Relaxed point defects in CaYSi2 (Pmma)

Each is one defect in a periodic cell, named by the atoms that it adds and removes. Nearby atoms may have rearranged, and its site needn't be the most stable one. Unless it was free, the lattice is the bulk crystal's, which may come from another functional.

One Ca vacancy (Ca11Si24Y12), relaxed in r2SCAN:
47
Lattice="-3.8359 8.8198 0 -11.5076 0 0 7.6718 4.4099 10.6428" pbc="T T T"
Si -0.935 2.19 0.748
Si -12.492 6.634 0.747
Si -8.651 2.201 0.752
Si -4.796 2.195 0.753
Si -8.63 6.628 0.753
Si -4.775 6.618 0.753
Ca -10.559 4.441 1.478
Ca -6.713 4.41 1.491
Ca -2.868 4.38 1.482
Ca -10.57 8.823 1.487
Ca -6.692 8.819 1.488
Y -8.647 2.182 3.817
Y -0.944 2.176 3.823
Y -8.63 6.617 3.847
Y -4.776 6.637 3.821
Y -0.978 6.643 3.824
Y -4.793 2.202 3.853
Si -6.708 4.41 4.539
Si -2.871 4.411 4.538
Si 0.949 4.41 4.531
Si -10.55 8.821 4.547
Si -6.711 8.819 4.55
Si -2.877 8.82 4.567
Si -4.791 4.414 6.108
Si -0.96 4.411 6.105
Si 2.874 4.408 6.093
Si -8.632 8.818 6.111
Si -4.794 8.819 6.104
Si -0.959 8.824 6.105
Y -6.711 6.609 6.799
Y -2.876 6.612 6.816
Y 0.957 6.608 6.795
Y -6.711 11.031 6.813
Y -2.879 11.034 6.797
Y 0.96 11.032 6.8
Ca -4.736 4.407 9.23
Ca -1.016 4.413 9.226
Ca 2.876 4.411 9.156
Ca -4.796 8.821 9.152
Ca -0.956 8.833 9.151
Ca 2.878 8.808 9.153
Si 0.941 6.618 9.895
Si 4.814 6.608 9.895
Si -2.874 6.651 9.901
Si -6.715 10.989 9.9
Si -2.895 11.031 9.896
Si 0.979 11.023 9.895

One Y vacancy (Ca12Si24Y11), relaxed in r2SCAN:
47
Lattice="-3.8359 8.8198 0 -11.5076 0 0 7.6718 4.4099 10.6428" pbc="T T T"
Si -4.796 2.203 0.735
Si -0.958 2.213 0.744
Si -8.634 2.207 0.75
Si -12.484 6.617 0.828
Si -8.617 6.612 0.826
Si -4.796 6.622 0.752
Ca -10.552 4.387 1.528
Ca -6.708 4.392 1.491
Ca -2.882 4.393 1.491
Ca -10.555 8.845 1.502
Ca -6.708 8.84 1.492
Ca -2.881 8.845 1.516
Y -4.798 2.204 3.839
Y -8.617 6.624 3.845
Y -4.797 6.611 3.841
Y -8.669 2.209 3.947
Y -0.976 6.616 3.85
Y -0.921 2.209 3.951
Si -6.706 4.431 4.54
Si -2.888 4.417 4.529
Si -10.545 8.812 4.534
Si -6.712 8.803 4.541
Si 0.961 4.445 4.575
Si -2.885 8.794 4.574
Si -4.792 4.412 6.101
Si -0.982 4.407 6.061
Si 2.895 4.415 6.063
Si -8.635 8.822 6.099
Si -4.815 8.821 6.068
Si -0.94 8.829 6.062
Y -6.712 6.617 6.808
Y -2.869 6.563 6.805
Y 0.948 6.671 6.802
Y -6.734 11.032 6.793
Y 0.978 11.024 6.792
Ca -0.921 4.356 9.127
Ca 2.832 4.363 9.12
Ca 2.873 8.834 9.146
Ca -4.753 8.87 9.127
Ca -1.002 8.876 9.127
Ca -4.791 4.399 9.15
Si -2.87 6.626 9.871
Si 0.946 6.607 9.865
Si 4.798 6.616 9.87
Si -6.702 11.025 9.909
Si 0.944 11.029 9.907
Si -2.878 11.026 10.046

One Si vacancy (Ca12Si23Y12), relaxed in r2SCAN:
47
Lattice="-3.8359 8.8198 0 -11.5076 0 0 7.6718 4.4099 10.6428" pbc="T T T"
Si -8.632 2.206 0.75
Si -4.801 2.197 0.739
Si -0.952 2.214 0.738
Si -4.795 6.614 0.701
Si -12.572 6.614 0.831
Si -8.518 6.619 0.843
Ca -6.712 4.4 1.49
Ca -2.885 4.404 1.488
Ca -10.54 4.487 1.461
Ca -10.558 8.748 1.466
Ca -6.7 8.827 1.49
Ca -2.881 8.826 1.484
Y -8.631 2.204 3.823
Y -4.796 2.2 3.842
Y -0.96 2.21 3.828
Y -8.61 6.618 3.838
Y -4.797 6.613 3.833
Y -0.981 6.612 3.837
Si -6.708 4.4 4.546
Si -2.885 4.404 4.545
Si 0.961 4.416 4.518
Si -10.55 8.814 4.529
Si -6.707 8.829 4.548
Si -2.884 8.824 4.535
Si -4.794 4.404 6.104
Si -0.965 4.411 6.104
Si 2.879 4.41 6.104
Si -8.634 8.823 6.101
Si -4.797 8.825 6.108
Si -0.955 8.821 6.103
Y -2.877 11.029 6.66
Y -6.71 6.616 6.794
Y -2.877 6.63 6.803
Y 0.954 6.601 6.797
Y -6.705 11.024 6.791
Y 0.95 11.025 6.789
Ca -4.789 4.422 9.148
Ca 2.869 8.809 9.148
Ca -0.958 4.341 9.176
Ca 2.862 4.327 9.175
Ca -4.783 8.9 9.173
Ca -0.957 8.891 9.176
Si 0.95 6.569 9.868
Si 4.793 6.615 9.871
Si -2.867 6.661 9.865
Si -6.729 11.024 9.908
Si 0.974 11.026 9.91
